Relaxed structures: amorphous In53Zn37W10 oxide

A learned potential made each cell by melting and quenching, and DFT then relaxed it at 0 K.

A cell of the glass, with its volume free (In22O60W4Zn15), relaxed in r2SCAN+rVV10:
101
Lattice="10.9267 0 0 0 10.9267 0 0 0 10.9267" pbc="T T T"
In 7.053 3.123 0.031
Zn 2.19 5.435 0.026
Zn 9.759 0.964 0.191
O 5.265 4.296 0.354
O 0.751 7.519 0.497
O 9.078 2.832 0.55
O 8.035 5.193 0.619
O 0.171 4.871 0.889
In 4.949 0.77 1.019
O 6.076 7.542 0.964
O 8.606 8.38 0.977
Zn 1.805 2.642 1.123
O 3.407 8.45 1.284
O 6.33 10.258 1.346
O 3.797 2.295 1.798
O 2.407 6.015 1.881
W 1.775 7.841 1.945
O 1.133 9.709 1.938
O 9.421 0.368 2.033
O 6.578 2.361 1.981
In 7.76 6.82 2.202
Zn 8.335 9.73 2.417
In 5.209 3.912 2.454
In 5.163 8.84 2.494
In 8.431 1.974 2.827
O 1.529 2.865 2.989
O 6.48 5.437 3.183
Zn 10.873 10.49 3.326
Zn 2.062 4.868 3.429
O 7.042 8.544 3.378
O 3.953 10.571 3.393
O 1.186 7.617 3.605
In 3.256 1.658 3.721
O 9.124 6.385 3.725
O 3.875 4.402 3.939
O 9.234 3.277 4.116
O 4.288 7.698 4.053
O 9.589 9.222 4.089
O 7.545 0.629 4.278
Zn 10.438 7.512 4.606
O 10.885 0.849 4.743
In 0.298 2.884 4.737
O 5.178 1.934 4.828
In 8.214 4.933 4.811
In 5.063 5.912 4.828
O 0.793 4.922 4.852
In 7.853 9.044 5.238
In 3.753 9.368 5.166
W 6.388 0.923 5.64
O 2.456 1.845 5.577
O 6.415 4.425 5.609
O 5.886 10.062 5.648
O 1.726 9.452 5.667
In 1.092 0.365 6.384
O 7.219 7.526 6.449
O 10.47 7.293 6.603
O 7.456 1.939 6.716
In 0.226 5.22 6.812
O 8.992 4.917 6.88
O 4.723 6.166 6.882
O 8.336 10.352 6.921
Zn 3.634 2.232 7.033
O 0.23 3.052 6.996
O 3.83 8.865 7.186
O 5.118 0.898 7.435
In 1.467 8.241 7.422
In 6.184 4.547 7.604
Zn 5.567 7.846 7.558
Zn 9.055 3.018 7.685
O 10.907 9.882 7.672
In 8.649 6.856 7.848
O 1.617 6.196 7.967
O 2.241 0.994 8.117
O 4.232 3.727 8.109
Zn 3.366 5.546 8.077
W 9.32 10.42 8.431
O 9.842 1.269 8.514
Zn 6.66 1.38 8.646
In 3.899 10.466 8.6
O 6.769 6.208 8.792
O 7.385 3.327 8.887
In 0.92 2.4 9
O 8.648 8.639 9.019
O 10.26 3.786 9.326
O 2.15 9.055 9.292
O 5.365 8.866 9.36
O 7.82 0.101 9.652
O 9.737 6.28 9.772
O 3.666 6.288 9.946
Zn 4.123 3.152 10.008
O 5.512 1.806 10.215
Zn 3.644 8.217 10.224
O 2.268 3.587 10.312
O 10.331 10.128 10.255
In 5.699 6.137 10.52
Zn 10.005 8.155 10.613
In 7.061 9.181 10.577
O 3.502 10.881 10.664
W 9.705 4.722 10.778
In 1.461 10.377 10.815
O 0.773 1.446 10.92

A cell of the glass, with its volume free (In22O61W4Zn16), relaxed in r2SCAN+rVV10:
103
Lattice="10.8472 0 0 0 10.8472 0 0 0 10.8472" pbc="T T T"
In 10.257 4.683 0.048
W 4.485 2.502 0.106
O 0 0.436 0.172
O 5.941 3.554 0.195
O 4.838 6.14 0.159
W 4.191 7.724 0.461
O 10.751 8.555 0.486
O 7.769 9.718 0.498
Zn 9.006 0.323 0.678
O 2.945 1.45 0.66
O 8.307 4.342 0.663
O 2.428 7.341 0.806
O 3.239 9.785 0.934
O 0.492 3.24 1.128
O 3.555 3.742 1.301
In 2.127 5.227 1.45
In 1.161 10.034 1.44
O 5.463 1.444 1.516
O 8.423 7.261 1.502
O 5.347 8.474 1.613
In 7.127 2.827 2.007
O 0.256 5.891 1.985
O 8.668 1.395 2.19
Zn 10.306 7.718 2.236
Zn 7.267 8.576 2.17
Zn 8.24 5.535 2.261
In 4.718 10.496 2.433
O 6.415 4.791 2.666
In 2.698 2.445 2.792
O 3.645 6.204 2.836
O 1.127 0.875 2.855
In 10.385 2.405 2.918
O 0.899 8.928 3.199
O 9.171 4.216 3.376
O 6.612 9.878 3.361
W 5.019 5.381 3.726
Zn 2.391 7.733 3.68
O 3.726 0.978 3.816
O 1.243 3.633 3.76
O 4.337 3.675 3.839
O 3.632 9.203 3.935
O 6.148 6.979 3.967
O 6.889 2.294 4.079
In 10.831 5.434 4.097
O 9.539 7.184 4.065
In 7.819 0.428 4.462
In 2.009 10.65 4.514
O 9.564 1.784 4.815
Zn 5.133 1.963 4.816
O 1.589 6.545 4.931
Zn 8.414 3.391 5.087
In 5.386 8.852 5.084
In 7.909 6.644 5.348
Zn 10.425 8.423 5.433
O 5.903 0.038 5.548
O 4.682 5.53 5.534
O 9.054 10.007 5.646
Zn 0.972 3.32 5.752
O 7.271 4.744 5.827
O 1.49 1.453 5.889
O 10.284 4.48 5.972
Zn 10.438 0.595 6.104
O 0.988 9.639 6.067
O 6.766 8.007 6.435
In 2.898 6.159 6.521
O 4.813 2.469 6.732
O 9.39 7.27 6.744
O 3.963 8.084 6.673
O 7.538 1.856 7.127
O 2.264 4.063 7.113
In 5.732 4.308 7.164
Zn 2.492 9.204 7.244
Zn 8.247 9.152 7.267
In 5.688 0.613 7.5
In 2.82 2.023 7.468
O 3.628 0.015 7.655
In 10.359 5.687 7.678
O 9.92 1.303 7.9
O 1.419 6.632 7.955
O 4.479 5.7 8.165
In 5.584 7.663 8.165
O 6.56 9.777 8.386
W 8.529 2.461 8.536
O 7.213 3.868 8.653
O 9.391 9.293 8.814
O 9.855 3.767 8.871
Zn 2.829 4.819 8.943
In 0.06 10.618 8.998
O 1.681 1.23 9.073
O 1.707 9.275 9.106
O 3.77 3.085 9.373
O 7.04 6.916 9.496
O 9.975 6.401 9.69
O 4.334 8.544 9.693
O 5.118 0.928 9.827
In 3.253 10.632 9.782
In 1.026 7.406 9.899
O 8.093 1.493 9.981
Zn 6.662 10.606 10.124
Zn 6.949 5.131 10.237
O 1.536 5.208 10.29
In 8.674 8.01 10.304
Zn 1.17 2.057 10.704

A cell of the glass, with its volume free (In22O60W4Zn15), relaxed in r2SCAN+rVV10:
101
Lattice="10.9301 0 0 0 10.9301 0 0 0 10.9301" pbc="T T T"
In 7.492 3.097 0.186
O 7.852 5.251 0.158
In 1.364 4.515 0.316
O 7.182 0.857 0.447
O 2.585 6.179 0.603
O 0.631 8.659 0.77
O 4.03 8.72 0.767
In 0.606 10.831 0.947
O 1.806 1.809 1.146
In 4.47 5.042 1.06
O 5.683 3.334 1.222
Zn 5.868 8.329 1.411
In 5.432 1.309 1.591
In 2.358 7.995 1.748
Zn 10.045 2.697 1.754
In 8.436 10.836 1.827
In 10.046 7.718 1.951
O 5.71 6.37 2.123
O 8.296 3.433 2.24
O 0.599 3.865 2.158
O 10.239 0.848 2.324
Zn 7.411 5.324 2.256
O 3.252 4.04 2.645
W 2.417 2.464 2.728
O 0.836 6.713 2.792
O 1.654 10.106 2.777
O 3.796 1.27 2.944
O 8.951 6.27 2.935
O 9.238 9.324 3.042
O 6.954 0.92 3.175
O 6.379 8.854 3.254
O 3.387 8.108 3.62
In 10.505 5.092 3.685
Zn 5.192 7.356 3.804
O 1.36 2.138 4.091
O 6.317 4.305 4.106
In 7.833 2.66 4.167
Zn 3.116 10.095 4.169
In 0.077 10.378 4.17
Zn 8.036 8.42 4.363
Zn 6.184 10.532 4.36
In 1.803 7.168 4.64
O 9.719 3.458 4.665
O 0.179 8.493 5.015
O 3.298 5.13 5.205
O 9.814 0.632 5.355
W 5.024 4.468 5.37
O 4.583 10.629 5.397
O 4.521 2.757 5.455
O 0.483 5.761 5.537
O 5.436 6.5 5.496
O 8.442 7.12 5.705
O 1.851 10.79 5.655
O 7.28 9.755 5.826
In 0.003 2.279 5.878
O 7.48 2.125 6.162
In 3.425 1.193 6.474
O 2.457 7.697 6.496
In 10.236 7.478 6.605
O 1.876 2.588 6.662
In 8.365 0.301 6.83
In 1.758 4.663 6.807
Zn 6.925 7.067 6.79
Zn 4.095 6.964 6.987
O 5.781 4.528 7.06
Zn 5.539 9.8 7.085
In 1.819 9.469 7.313
O 10.818 3.911 7.507
Zn 7.325 3.334 7.596
O 5.495 7.988 7.823
O 10.668 9.356 7.752
O 3.706 10.372 7.986
O 9.71 1.544 8.103
O 3.151 5.451 8.092
O 4.039 2.151 8.319
O 6.902 10.86 8.366
O 7.652 6.561 8.639
O 10.294 6.782 8.559
O 8.673 4.184 8.761
In 4.637 4.142 8.938
W 10.213 3.017 9.035
Zn 5.628 1.169 9.146
O 2.104 8.297 9.247
O 6.404 2.971 9.31
Zn 6.116 7.428 9.624
O 0.97 2.826 9.693
Zn 3.054 6.687 9.667
In 10.828 8.669 9.714
W 8.967 5.942 9.756
In 2.75 1.774 9.982
In 3.516 9.756 10.017
Zn 7.76 10.276 10.029
O 4.946 5.952 10.054
O 1.685 10.885 10.089
O 10.516 4.841 10.22
O 3.281 3.745 10.622
O 4.461 0.672 10.719
O 9.476 2.474 10.722
O 6.739 8.807 10.739
O 9.38 7.332 10.9
O 9.554 10.191 10.852

A cell of the glass, with its volume free (In20O57W4Zn15), relaxed in r2SCAN+rVV10:
96
Lattice="10.9366 0 0 0 10.9366 0 0 0 10.9366" pbc="T T T"
O 2.869 0.479 0.146
O 2.063 3.21 0.147
O 10.124 6.483 0.237
O 4.689 2.295 0.464
In 0.726 4.918 0.492
In 8.124 5.833 0.477
In 1.033 10.458 0.469
In 9.99 1.874 0.589
O 8.036 1.331 0.704
O 6.053 10.345 0.779
W 2.799 7.888 0.928
In 6.041 8.329 0.901
O 10.064 9.854 1.026
W 2.98 2.01 1.1
Zn 5.004 4.363 1.124
O 2.318 6.257 1.402
Zn 9.821 8.049 1.361
O 0.77 1.329 1.64
O 6.805 4.72 1.784
O 7.803 7.633 1.828
O 4.402 7.985 2.148
O 2.15 9.191 2.107
In 6.962 0.495 2.313
O 3.65 3.729 2.323
O 0.494 4.48 2.507
O 2.966 1.299 2.864
O 6.313 2.394 2.994
O 10.252 7.507 3.168
Zn 1.173 0.892 3.521
W 7.256 4.093 3.548
In 2.291 4.89 3.52
Zn 10.244 5.591 3.524
Zn 0.999 8.305 3.643
O 8.188 10.237 3.612
O 5.273 10.85 3.716
O 8.195 5.683 3.812
O 8.69 3.096 3.916
In 8.247 7.989 3.898
In 4.245 9.004 3.94
In 4.49 2.183 4.026
O 2.176 6.86 4.172
O 0.721 10.066 4.398
O 10.875 1.691 4.715
O 6.247 8.42 4.797
In 9.699 0.003 4.893
O 6.061 4.162 4.852
O 3.098 3.587 4.953
Zn 6.561 10.448 5.101
O 10.828 5.164 5.322
O 4.717 6.449 5.489
In 10.079 3.276 5.694
O 9.263 8.379 5.713
O 3.272 9.02 5.711
O 4.988 1.648 5.994
Zn 2.64 7.135 6.049
O 7.834 0.406 6.168
Zn 10.297 6.789 6.332
In 4.313 4.446 6.374
In 1.399 9.766 6.446
O 7.418 6.248 6.502
W 6.042 7.292 6.478
O 10.471 10.761 6.929
O 8.453 3.181 6.996
In 6.744 2.077 7.09
Zn 3.545 1.297 7.158
O 0.953 7.846 7.167
O 2.902 5.726 7.334
O 6.695 8.879 7.3
In 8.735 9.702 7.35
O 2.154 0.252 7.709
O 0.073 2.949 7.69
O 5.765 3.992 7.749
O 3.071 3.068 7.972
In 1.423 4.462 8.003
O 10.396 5.652 8.023
O 5.187 6.883 8.071
Zn 0.475 1.117 8.186
In 9.288 4.006 8.71
O 5.724 1.417 8.812
Zn 6.253 5.491 9.033
O 9.43 8.482 9.007
Zn 3.568 6.308 9.225
In 0.174 7.289 9.183
Zn 7.251 8.52 9.18
O 7.767 10.41 9.202
In 4.612 3.067 9.347
O 1.652 5.771 9.706
O 10.769 0.599 9.949
O 7.684 4.557 9.855
Zn 9.333 10.143 10.224
Zn 6.624 0.623 10.286
O 4.659 4.956 10.258
O 6.8 7.123 10.312
O 10.182 3.682 10.611
O 4.065 7.843 10.564
O 1.45 8.44 10.662
